Relaxed crystal structures

ScPt2Ga (Fm-3m), no spin, relaxed in r2SCAN:
{"group": "Fm-3m", "cell": {"a": 6.362}, "sites": [["Sc", "4a", 0, 0, 0], ["Pt", "8c", 0.25, 0.25, 0.25], ["Ga", "4b", 0.5, 0.5, 0.5]]}
